Relaxed structures: Fm-3m CeO2(111) on Fm-3m Li2O(111)

3 cells of CeO2(111) on 4 of Li2O(111), with [11-2] along [10-1]; the film is strained by −2.8% and −2.8% in the plane and +3.6% along its normal. The learned potential PET-MAD placed the film on the substrate, for up to three pairs of terminations. DFT then relaxed up to 6 Å on each side of the interface, with the rest of the substrate held and the rest of the film rigid, and the same atoms of each slab alone.

The interface (18 Ce, 56 Li and 64 O atoms), relaxed in r2SCAN+rVV10:
138
Lattice="6.4555 0 0 -3.2277 5.5906 0 0 0 50.4" pbc="T T F"
Li 0.002 1.861 6.773
Li 3.23 1.861 6.773
Li -1.612 4.657 6.773
Li 1.616 4.657 6.773
O -1.611 2.794 7.4
O 1.616 2.794 7.4
O -3.225 5.589 7.4
O 0.003 5.589 7.4
Li 1.618 0.932 8.059
Li 4.846 0.932 8.059
Li 0.004 3.727 8.059
Li 3.232 3.727 8.059
Li 1.614 2.793 9.371
Li 4.842 2.793 9.371
Li 0 5.588 9.371
Li 3.228 5.588 9.371
O 1.619 0.931 10.028
O 4.846 0.931 10.028
O 0.005 3.726 10.028
O 3.232 3.726 10.028
Li 0.001 1.862 10.675
Li 3.229 1.862 10.675
Li -1.613 4.657 10.675
Li 1.615 4.657 10.675
Li 1.614 0.932 11.98
Li 4.842 0.932 11.98
Li 0 3.727 11.98
Li 3.228 3.727 11.98
O 0 1.864 12.639
O 3.228 1.864 12.639
O -1.614 4.659 12.639
O 1.614 4.659 12.639
Li 0 0 13.298
Li 3.228 0 13.298
Li -1.614 2.795 13.298
Li 1.614 2.795 13.298
Li 0 1.864 14.615
Li 3.228 1.864 14.615
Li -1.614 4.659 14.615
Li 1.614 4.659 14.615
O 0 0 15.274
O 3.228 0 15.274
O -1.614 2.795 15.274
O 1.614 2.795 15.274
Li 1.614 0.932 15.933
Li 4.842 0.932 15.933
Li 0 3.727 15.933
Li 3.228 3.727 15.933
Li 0 0 17.251
Li 3.228 0 17.251
Li -1.614 2.795 17.251
Li 1.614 2.795 17.251
O 1.614 0.932 17.91
O 4.842 0.932 17.91
O 0 3.727 17.91
O 3.228 3.727 17.91
Li 0 1.864 18.568
Li 3.228 1.864 18.568
Li -1.614 4.659 18.568
Li 1.614 4.659 18.568
Li 1.613 0.929 19.881
Li 4.841 0.933 19.885
Li -0.005 3.729 19.881
Li 3.23 3.731 19.881
O 0.001 1.864 20.535
O 3.226 1.868 20.534
O -1.615 4.66 20.54
O 1.611 4.658 20.534
Li 0.003 0.001 21.201
Li -1.617 2.801 21.201
Li 1.613 2.797 21.176
Li -0.004 5.589 21.2
Li 3.168 1.843 22.504
Li 0.006 1.929 22.503
Li 1.661 4.623 22.502
Li -1.616 4.661 22.551
O 3.19 0.069 23.166
O -1.54 2.796 23.172
O 1.611 2.798 23.16
O 3.185 5.528 23.17
Li 4.84 0.933 23.742
Li 1.417 0.955 23.867
Li 3.304 3.554 23.87
Li 0.111 3.888 23.867
O 0.586 0.974 25.867
O 3.697 2.856 25.868
O 0.514 4.609 25.867
Ce 2.669 0.953 26.711
Ce -0.55 2.816 26.709
Ce 2.674 4.672 26.709
O 4.826 0.95 27.487
O -1.629 4.677 27.532
O 1.598 2.813 27.558
O 2.684 0.947 29.093
O -0.564 2.807 29.093
O 2.671 4.689 29.093
Ce 4.825 0.951 29.927
Ce 1.597 2.814 29.923
Ce -1.631 4.678 29.923
O 0.524 0.952 30.741
O 3.747 2.816 30.741
O 0.521 4.676 30.741
O 4.826 0.95 32.34
O 1.598 2.814 32.34
O -1.63 4.678 32.34
Ce 0.522 0.951 33.161
Ce 3.749 2.814 33.161
Ce 0.522 4.678 33.161
O 2.673 0.95 33.982
O -0.555 2.814 33.982
O 2.673 4.677 33.982
O 0.522 0.95 35.582
O 3.75 2.814 35.582
O 0.522 4.678 35.582
Ce 2.673 0.951 36.404
Ce -0.554 2.814 36.404
Ce 2.673 4.678 36.404
O 4.824 0.95 37.224
O 1.597 2.814 37.224
O -1.631 4.677 37.224
O 2.672 0.949 38.809
O -0.555 2.813 38.809
O 2.672 4.676 38.809
Ce 4.822 0.951 39.623
Ce 1.595 2.815 39.623
Ce -1.633 4.678 39.623
O 0.519 0.949 40.457
O 3.747 2.813 40.457
O 0.519 4.676 40.457
O 4.824 0.95 42.032
O 1.597 2.813 42.032
O -1.631 4.677 42.032
Ce 0.52 0.95 42.859
Ce 3.748 2.813 42.859
Ce 0.52 4.677 42.859
O 2.671 0.951 43.681
O -0.556 2.815 43.681
O 2.671 4.678 43.681

The strained slab of Fm-3m CeO2(111) alone (18 Ce and 36 O atoms), relaxed in r2SCAN+rVV10:
54
Lattice="6.4555 0 0 -3.2277 5.5906 0 0 0 32" pbc="T T F"
O 0.518 0.956 7.099
O 3.745 2.82 7.099
O 0.518 4.684 7.099
Ce 2.67 0.957 7.921
Ce -0.558 2.82 7.921
Ce 2.67 4.684 7.921
O 4.822 0.956 8.747
O 1.594 2.82 8.747
O -1.634 4.684 8.747
O 2.67 0.957 10.311
O -0.558 2.82 10.311
O 2.67 4.684 10.311
Ce 4.822 0.957 11.14
Ce 1.594 2.82 11.14
Ce -1.634 4.684 11.14
O 0.518 0.957 11.961
O 3.746 2.82 11.961
O 0.518 4.684 11.961
O 4.822 0.956 13.558
O 1.594 2.82 13.558
O -1.634 4.683 13.558
Ce 0.518 0.957 14.379
Ce 3.746 2.82 14.379
Ce 0.518 4.684 14.379
O 2.669 0.956 15.2
O -0.559 2.82 15.2
O 2.669 4.683 15.2
O 0.518 0.956 16.8
O 3.746 2.82 16.8
O 0.518 4.683 16.8
Ce 2.67 0.957 17.621
Ce -0.558 2.82 17.621
Ce 2.67 4.684 17.621
O 4.821 0.956 18.442
O 1.593 2.82 18.442
O -1.635 4.683 18.442
O 2.669 0.955 20.027
O -0.559 2.819 20.027
O 2.669 4.682 20.027
Ce 4.819 0.957 20.841
Ce 1.591 2.821 20.841
Ce -1.637 4.684 20.841
O 0.516 0.955 21.675
O 3.743 2.819 21.675
O 0.516 4.682 21.675
O 4.821 0.956 23.25
O 1.593 2.819 23.25
O -1.635 4.683 23.25
Ce 0.516 0.956 24.077
Ce 3.744 2.819 24.077
Ce 0.516 4.683 24.077
O 2.668 0.957 24.899
O -0.56 2.821 24.899
O 2.668 4.684 24.899
